Relaxed structures from a DFT study of these cases:
- interstitial Cr in CoSi2 (Fm-3m)
- Cr on Co's site in CoSi2 (Fm-3m)
- Cr on Si's site in CoSi2 (Fm-3m)

They can include metastable forms and reference structures, such as a clean host or a free molecule. Learned potentials proposed many of the starting structures, and made any amorphous part.

A periodic cell (Co64CrSi128, net moment 2.5 μB), relaxed in r2SCAN:
193
Lattice="0 10.632 10.632 10.632 0 10.632 10.632 10.632 0" pbc="T T T"
Co 7.974 7.974 0.001
Co 2.658 2.658 0.052
Si 1.251 1.251 1.251
Si 4.065 4.065 1.251
Si 6.652 6.652 1.331
Si 9.296 9.296 1.331
Co 2.658 0.052 2.658
Co 0.052 2.658 2.658
Cr 2.658 2.658 2.658
Co 5.264 2.658 2.658
Co 2.658 5.264 2.658
Si 6.652 3.983 3.983
Si 9.303 6.645 3.985
Si 3.983 6.652 3.983
Si 6.652 6.652 3.985
Si 6.645 9.303 3.985
Si 9.296 9.296 3.985
Si 11.965 9.296 3.983
Si 9.296 11.965 3.983
Si 4.065 1.251 4.065
Si 1.251 4.065 4.065
Si 4.065 4.065 4.065
Si 11.883 11.883 4.065
Co 2.658 2.658 5.264
Co 5.339 5.339 5.339
Co 10.631 5.317 5.317
Co 7.974 7.974 5.315
Co 5.317 10.631 5.317
Co 10.609 10.609 5.339
Si 9.303 3.985 6.645
Si 9.304 6.644 6.644
Si 11.963 6.645 6.645
Si 3.985 9.303 6.645
Si 6.644 9.304 6.644
Si 6.645 11.963 6.645
Si 6.652 1.331 6.652
Si 3.983 3.983 6.652
Si 6.652 3.985 6.652
Si 1.331 6.652 6.652
Si 3.985 6.652 6.652
Si 6.657 6.657 6.657
Si 9.291 9.291 6.657
Si 11.963 9.296 6.652
Si 14.617 9.296 6.652
Si 9.296 11.963 6.652
Si 11.965 11.965 6.652
Si 14.615 11.965 6.652
Si 9.296 14.617 6.652
Si 11.965 14.615 6.652
Co 7.974 0.001 7.974
Co 7.974 5.315 7.974
Co 0.001 7.974 7.974
Co 5.315 7.974 7.974
Co 10.633 7.974 7.974
Co 15.947 7.974 7.974
Co 7.974 10.633 7.974
Co 13.29 10.637 7.972
Co 10.637 13.29 7.972
Co 15.943 13.29 7.972
Co 7.974 15.947 7.974
Co 13.29 15.943 7.972
Si 9.296 1.331 9.296
Si 6.645 3.985 9.303
Si 9.296 3.985 9.296
Si 11.965 3.983 9.296
Si 3.985 6.645 9.303
Si 6.644 6.644 9.304
Si 9.291 6.657 9.291
Si 11.963 6.652 9.296
Si 14.617 6.652 9.296
Si 1.331 9.296 9.296
Si 3.985 9.296 9.296
Si 6.657 9.291 9.291
Si 9.304 9.304 9.304
Si 11.963 9.303 9.303
Si 14.617 9.303 9.303
Si 17.276 9.304 9.304
Si 3.983 11.965 9.296
Si 6.652 11.963 9.296
Si 9.303 11.963 9.303
Si 11.961 11.961 9.307
Si 14.619 11.961 9.307
Si 17.277 11.963 9.303
Si 6.652 14.617 9.296
Si 9.303 14.617 9.303
Si 11.961 14.619 9.307
Si 14.619 14.619 9.307
Si 9.304 17.276 9.304
Si 11.963 17.277 9.303
Co 5.317 5.317 10.631
Co 10.609 5.339 10.609
Co 7.974 7.974 10.633
Co 13.29 7.972 10.637
Co 5.339 10.609 10.609
Co 10.631 10.631 10.631
Co 15.949 10.631 10.631
Co 7.972 13.29 10.637
Co 13.29 13.29 10.633
Co 18.608 13.29 10.637
Co 10.631 15.949 10.631
Co 13.29 18.608 10.637
Si 11.883 4.065 11.883
Si 4.065 11.883 11.883
Si 9.296 3.983 11.965
Si 6.645 6.645 11.963
Si 9.296 6.652 11.963
Si 11.965 6.652 11.965
Si 14.615 6.652 11.965
Si 3.983 9.296 11.965
Si 6.652 9.296 11.963
Si 9.303 9.303 11.963
Si 11.961 9.307 11.961
Si 14.619 9.307 11.961
Si 17.277 9.303 11.963
Si 6.652 11.965 11.965
Si 9.307 11.961 11.961
Si 11.961 11.961 11.961
Si 14.619 11.961 11.961
Si 17.273 11.961 11.961
Si 19.928 11.965 11.965
Si 6.652 14.615 11.965
Si 9.307 14.619 11.961
Si 11.961 14.619 11.961
Si 14.619 14.619 11.961
Si 17.273 14.619 11.961
Si 9.303 17.277 11.963
Si 11.961 17.273 11.961
Si 14.619 17.273 11.961
Si 11.965 19.928 11.965
Co 10.637 7.972 13.29
Co 15.943 7.972 13.29
Co 7.972 10.637 13.29
Co 13.29 10.633 13.29
Co 18.608 10.637 13.29
Co 10.633 13.29 13.29
Co 15.947 13.29 13.29
Co 7.972 15.943 13.29
Co 13.29 15.947 13.29
Co 18.608 15.943 13.29
Co 10.637 18.608 13.29
Co 15.943 18.608 13.29
Si 9.296 6.652 14.617
Si 11.965 6.652 14.615
Si 6.652 9.296 14.617
Si 9.303 9.303 14.617
Si 11.961 9.307 14.619
Si 14.619 9.307 14.619
Si 6.652 11.965 14.615
Si 9.307 11.961 14.619
Si 11.961 11.961 14.619
Si 14.619 11.961 14.619
Si 17.273 11.961 14.619
Si 9.307 14.619 14.619
Si 11.961 14.619 14.619
Si 14.619 14.619 14.619
Si 17.273 14.619 14.619
Si 19.928 14.615 14.615
Si 11.961 17.273 14.619
Si 14.619 17.273 14.619
Si 17.277 17.277 14.617
Si 14.615 19.928 14.615
Co 7.974 7.974 15.947
Co 13.29 7.972 15.943
Co 10.631 10.631 15.949
Co 7.972 13.29 15.943
Co 13.29 13.29 15.947
Co 18.608 13.29 15.943
Co 15.949 15.949 15.949
Co 13.29 18.608 15.943
Co 21.241 15.97 15.97
Co 15.97 21.241 15.97
Si 9.304 9.304 17.276
Si 11.963 9.303 17.277
Si 9.303 11.963 17.277
Si 11.961 11.961 17.273
Si 14.619 11.961 17.273
Si 11.961 14.619 17.273
Si 14.619 14.619 17.273
Si 17.277 14.617 17.277
Si 14.617 17.277 17.277
Si 17.276 17.276 17.276
Si 19.923 17.289 17.289
Si 17.289 19.923 17.289
Co 13.29 10.637 18.608
Co 10.637 13.29 18.608
Co 15.943 13.29 18.608
Co 13.29 15.943 18.608
Si 11.965 11.965 19.928
Si 14.615 14.615 19.928
Si 17.289 17.289 19.923
Si 19.923 19.923 19.923
Co 15.97 15.97 21.241
Co 21.241 21.241 21.241

A periodic cell (Co63CrSi128, net moment 2.5 μB), relaxed in r2SCAN:
192
Lattice="0 10.632 10.632 10.632 0 10.632 10.632 10.632 0" pbc="T T T"
Cr 0 0 0
Co 2.675 2.675 0
Co 5.316 5.316 0
Co 7.957 7.957 0
Si 3.995 3.995 1.336
Si 6.637 6.637 1.336
Si 1.384 1.384 1.384
Si 9.248 9.248 1.384
Co 2.675 0 2.675
Co 0 2.675 2.675
Co 5.318 2.659 2.659
Co 2.659 5.318 2.659
Co 7.973 5.314 2.659
Co 5.314 7.973 2.659
Co 10.632 7.957 2.675
Co 7.957 10.632 2.675
Si 3.995 1.336 3.995
Si 1.336 3.995 3.995
Si 3.99 3.99 3.99
Si 6.645 3.987 3.987
Si 3.987 6.645 3.987
Si 6.642 6.642 3.99
Si 9.296 6.637 3.995
Si 6.637 9.296 3.995
Si 9.301 9.301 3.999
Si 11.963 9.301 3.999
Si 9.301 11.963 3.999
Si 11.963 11.963 3.999
Co 5.316 0 5.316
Co 2.659 2.659 5.318
Co 7.973 2.659 5.314
Co 0 5.316 5.316
Co 5.316 5.316 5.316
Co 10.632 5.316 5.316
Co 2.659 7.973 5.314
Co 7.973 7.973 5.318
Co 13.291 7.973 5.318
Co 5.316 10.632 5.316
Co 10.632 10.632 5.319
Co 7.973 13.291 5.318
Si 6.637 1.336 6.637
Si 3.987 3.987 6.645
Si 6.642 3.99 6.642
Si 9.296 3.995 6.637
Si 1.336 6.637 6.637
Si 3.99 6.642 6.642
Si 6.645 6.645 6.645
Si 9.303 6.646 6.646
Si 11.961 6.646 6.646
Si 3.995 9.296 6.637
Si 6.646 9.303 6.646
Si 9.302 9.302 6.648
Si 11.962 9.302 6.648
Si 14.618 9.303 6.646
Si 6.646 11.961 6.646
Si 9.302 11.962 6.648
Si 11.962 11.962 6.648
Si 14.618 11.961 6.646
Si 9.303 14.618 6.646
Si 11.961 14.618 6.646
Co 7.957 0 7.957
Co 5.314 2.659 7.973
Co 10.632 2.675 7.957
Co 2.659 5.314 7.973
Co 7.973 5.318 7.973
Co 13.291 5.318 7.973
Co 0 7.957 7.957
Co 5.318 7.973 7.973
Co 10.632 7.974 7.974
Co 15.946 7.973 7.973
Co 2.675 10.632 7.957
Co 7.974 10.632 7.974
Co 13.29 10.632 7.974
Co 5.318 13.291 7.973
Co 10.632 13.29 7.974
Co 7.973 15.946 7.973
Si 9.248 1.384 9.248
Si 1.384 9.248 9.248
Si 6.637 3.995 9.296
Si 9.301 3.999 9.301
Si 11.963 3.999 9.301
Si 3.995 6.637 9.296
Si 6.646 6.646 9.303
Si 9.302 6.648 9.302
Si 11.962 6.648 9.302
Si 14.618 6.646 9.303
Si 3.999 9.301 9.301
Si 6.648 9.302 9.302
Si 9.304 9.304 9.304
Si 11.96 9.304 9.304
Si 14.616 9.302 9.302
Si 17.265 9.301 9.301
Si 3.999 11.963 9.301
Si 6.648 11.962 9.302
Si 9.304 11.96 9.304
Si 11.96 11.96 9.304
Si 14.616 11.962 9.302
Si 17.265 11.963 9.301
Si 6.646 14.618 9.303
Si 9.302 14.616 9.302
Si 11.962 14.616 9.302
Si 14.618 14.618 9.303
Si 9.301 17.265 9.301
Si 11.963 17.265 9.301
Co 7.957 2.675 10.632
Co 5.316 5.316 10.632
Co 10.632 5.319 10.632
Co 2.675 7.957 10.632
Co 7.974 7.974 10.632
Co 13.29 7.974 10.632
Co 5.319 10.632 10.632
Co 10.632 10.632 10.632
Co 15.945 10.632 10.632
Co 7.974 13.29 10.632
Co 13.29 13.29 10.632
Co 10.632 15.945 10.632
Si 9.301 3.999 11.963
Si 11.963 3.999 11.963
Si 6.646 6.646 11.961
Si 9.302 6.648 11.962
Si 11.962 6.648 11.962
Si 14.618 6.646 11.961
Si 3.999 9.301 11.963
Si 6.648 9.302 11.962
Si 9.304 9.304 11.96
Si 11.96 9.304 11.96
Si 14.616 9.302 11.962
Si 17.265 9.301 11.963
Si 3.999 11.963 11.963
Si 6.648 11.962 11.962
Si 9.304 11.96 11.96
Si 11.96 11.96 11.96
Si 14.616 11.962 11.962
Si 17.265 11.963 11.963
Si 19.88 12.016 12.016
Si 6.646 14.618 11.961
Si 9.302 14.616 11.962
Si 11.962 14.616 11.962
Si 14.618 14.618 11.961
Si 17.269 14.627 11.968
Si 9.301 17.265 11.963
Si 11.963 17.265 11.963
Si 14.627 17.269 11.968
Si 12.016 19.88 12.016
Co 7.973 5.318 13.291
Co 5.318 7.973 13.291
Co 10.632 7.974 13.29
Co 7.974 10.632 13.29
Co 13.29 10.632 13.29
Co 10.632 13.29 13.29
Co 15.946 13.291 13.291
Co 13.291 15.946 13.291
Si 9.303 6.646 14.618
Si 11.961 6.646 14.618
Si 6.646 9.303 14.618
Si 9.302 9.302 14.616
Si 11.962 9.302 14.616
Si 14.618 9.303 14.618
Si 6.646 11.961 14.618
Si 9.302 11.962 14.616
Si 11.962 11.962 14.616
Si 14.618 11.961 14.618
Si 17.269 11.968 14.627
Si 9.303 14.618 14.618
Si 11.961 14.618 14.618
Si 14.619 14.619 14.619
Si 17.274 14.622 14.622
Si 19.928 14.627 14.627
Si 11.968 17.269 14.627
Si 14.622 17.274 14.622
Si 17.277 17.277 14.619
Si 14.627 19.928 14.627
Co 7.973 7.973 15.946
Co 10.632 10.632 15.945
Co 13.291 13.291 15.946
Co 15.948 15.948 15.948
Si 9.301 9.301 17.265
Si 11.963 9.301 17.265
Si 9.301 11.963 17.265
Si 11.963 11.963 17.265
Si 14.627 11.968 17.269
Si 11.968 14.627 17.269
Si 14.622 14.622 17.274
Si 17.277 14.619 17.277
Si 14.619 17.277 17.277
Si 17.274 17.274 17.274
Si 19.928 17.269 17.269
Si 17.269 19.928 17.269
Si 12.016 12.016 19.88
Si 14.627 14.627 19.928
Si 17.269 17.269 19.928
Si 19.88 19.88 19.88

A periodic cell (Co64CrSi127), relaxed in r2SCAN:
192
Lattice="0 10.632 10.632 10.632 0 10.632 10.632 10.632 0" pbc="T T T"
Co 0.026 0.026 0.026
Co 2.632 2.632 0.026
Co 5.317 5.317 0
Co 7.973 7.973 0
Cr 1.329 1.329 1.329
Si 3.988 3.988 1.323
Si 6.645 6.645 1.328
Si 9.302 9.302 1.323
Co 2.632 0.026 2.632
Co 0.026 2.632 2.632
Co 5.317 2.658 2.658
Co 2.658 5.317 2.658
Co 7.974 5.316 2.658
Co 5.316 7.974 2.658
Co 10.632 7.973 2.658
Co 7.973 10.632 2.658
Si 3.988 1.323 3.988
Si 1.323 3.988 3.988
Si 3.984 3.984 3.984
Si 6.646 3.988 3.988
Si 3.988 6.646 3.988
Si 6.645 6.645 3.984
Si 9.302 6.644 3.988
Si 6.644 9.302 3.988
Si 9.306 9.306 3.984
Si 11.966 9.302 3.988
Si 9.302 11.966 3.988
Si 11.961 11.961 3.992
Co 5.317 0 5.317
Co 2.658 2.658 5.317
Co 7.974 2.658 5.316
Co 0 5.317 5.317
Co 5.316 5.316 5.316
Co 10.632 5.316 5.316
Co 2.658 7.974 5.316
Co 7.974 7.974 5.316
Co 13.29 7.973 5.317
Co 5.316 10.632 5.316
Co 10.632 10.632 5.317
Co 7.973 13.29 5.317
Si 6.645 1.328 6.645
Si 3.988 3.988 6.646
Si 6.645 3.984 6.645
Si 9.302 3.988 6.644
Si 1.328 6.645 6.645
Si 3.984 6.645 6.645
Si 6.645 6.645 6.645
Si 9.306 6.645 6.645
Si 11.962 6.645 6.645
Si 3.988 9.302 6.644
Si 6.645 9.306 6.645
Si 9.302 9.302 6.646
Si 11.96 9.302 6.647
Si 14.617 9.305 6.642
Si 6.645 11.962 6.645
Si 9.302 11.96 6.647
Si 11.961 11.961 6.647
Si 14.62 11.962 6.647
Si 9.305 14.617 6.642
Si 11.962 14.62 6.647
Co 7.973 0 7.973
Co 5.316 2.658 7.974
Co 10.632 2.658 7.973
Co 2.658 5.316 7.974
Co 7.974 5.316 7.974
Co 13.29 5.317 7.973
Co 0 7.973 7.973
Co 5.316 7.974 7.974
Co 10.632 7.974 7.974
Co 15.947 7.975 7.975
Co 2.658 10.632 7.973
Co 7.974 10.632 7.974
Co 13.29 10.632 7.973
Co 5.317 13.29 7.973
Co 10.632 13.29 7.973
Co 7.975 15.947 7.975
Si 9.302 1.323 9.302
Si 6.644 3.988 9.302
Si 9.306 3.984 9.306
Si 11.966 3.988 9.302
Si 3.988 6.644 9.302
Si 6.645 6.645 9.306
Si 9.302 6.646 9.302
Si 11.96 6.647 9.302
Si 14.617 6.642 9.305
Si 1.323 9.302 9.302
Si 3.984 9.306 9.306
Si 6.646 9.302 9.302
Si 9.303 9.303 9.303
Si 11.962 9.302 9.302
Si 14.619 9.303 9.303
Si 17.28 9.305 9.305
Si 3.988 11.966 9.302
Si 6.647 11.96 9.302
Si 9.302 11.962 9.302
Si 11.961 11.961 9.303
Si 14.619 11.96 9.302
Si 17.275 11.962 9.302
Si 6.642 14.617 9.305
Si 9.303 14.619 9.303
Si 11.96 14.619 9.302
Si 14.619 14.619 9.303
Si 9.305 17.28 9.305
Si 11.962 17.275 9.302
Co 7.973 2.658 10.632
Co 5.316 5.316 10.632
Co 10.632 5.317 10.632
Co 2.658 7.973 10.632
Co 7.974 7.974 10.632
Co 13.29 7.973 10.632
Co 5.317 10.632 10.632
Co 10.632 10.632 10.632
Co 15.949 10.632 10.632
Co 7.973 13.29 10.632
Co 13.29 13.29 10.632
Co 10.632 15.949 10.632
Si 9.302 3.988 11.966
Si 11.961 3.992 11.961
Si 6.645 6.645 11.962
Si 9.302 6.647 11.96
Si 11.961 6.647 11.961
Si 14.62 6.647 11.962
Si 3.988 9.302 11.966
Si 6.647 9.302 11.96
Si 9.302 9.302 11.962
Si 11.961 9.303 11.961
Si 14.619 9.302 11.96
Si 17.275 9.302 11.962
Si 3.992 11.961 11.961
Si 6.647 11.961 11.961
Si 9.303 11.961 11.961
Si 11.961 11.961 11.961
Si 14.619 11.961 11.961
Si 17.275 11.961 11.961
Si 19.93 11.961 11.961
Si 6.647 14.62 11.962
Si 9.302 14.619 11.96
Si 11.961 14.619 11.961
Si 14.619 14.619 11.962
Si 17.275 14.62 11.96
Si 9.302 17.275 11.962
Si 11.961 17.275 11.961
Si 14.62 17.275 11.96
Si 11.961 19.93 11.961
Co 7.973 5.317 13.29
Co 5.317 7.973 13.29
Co 10.632 7.973 13.29
Co 7.973 10.632 13.29
Co 13.29 10.632 13.29
Co 10.632 13.29 13.29
Co 15.949 13.29 13.29
Co 13.29 15.949 13.29
Si 9.305 6.642 14.617
Si 11.962 6.647 14.62
Si 6.642 9.305 14.617
Si 9.303 9.303 14.619
Si 11.96 9.302 14.619
Si 14.619 9.303 14.619
Si 6.647 11.962 14.62
Si 9.302 11.96 14.619
Si 11.961 11.961 14.619
Si 14.619 11.962 14.619
Si 17.275 11.96 14.62
Si 9.303 14.619 14.619
Si 11.962 14.619 14.619
Si 14.619 14.619 14.619
Si 17.28 14.617 14.617
Si 19.943 14.611 14.611
Si 11.96 17.275 14.62
Si 14.617 17.28 14.617
Si 17.277 17.277 14.623
Si 14.611 19.943 14.611
Co 7.975 7.975 15.947
Co 10.632 10.632 15.949
Co 13.29 13.29 15.949
Co 15.947 15.947 15.947
Si 9.305 9.305 17.28
Si 11.962 9.302 17.275
Si 9.302 11.962 17.275
Si 11.961 11.961 17.275
Si 14.62 11.96 17.275
Si 11.96 14.62 17.275
Si 14.617 14.617 17.28
Si 17.277 14.623 17.277
Si 14.623 17.277 17.277
Si 17.277 17.277 17.277
Si 19.931 17.277 17.277
Si 17.277 19.931 17.277
Si 11.961 11.961 19.93
Si 14.611 14.611 19.943
Si 17.277 17.277 19.931
Si 19.943 19.943 19.943
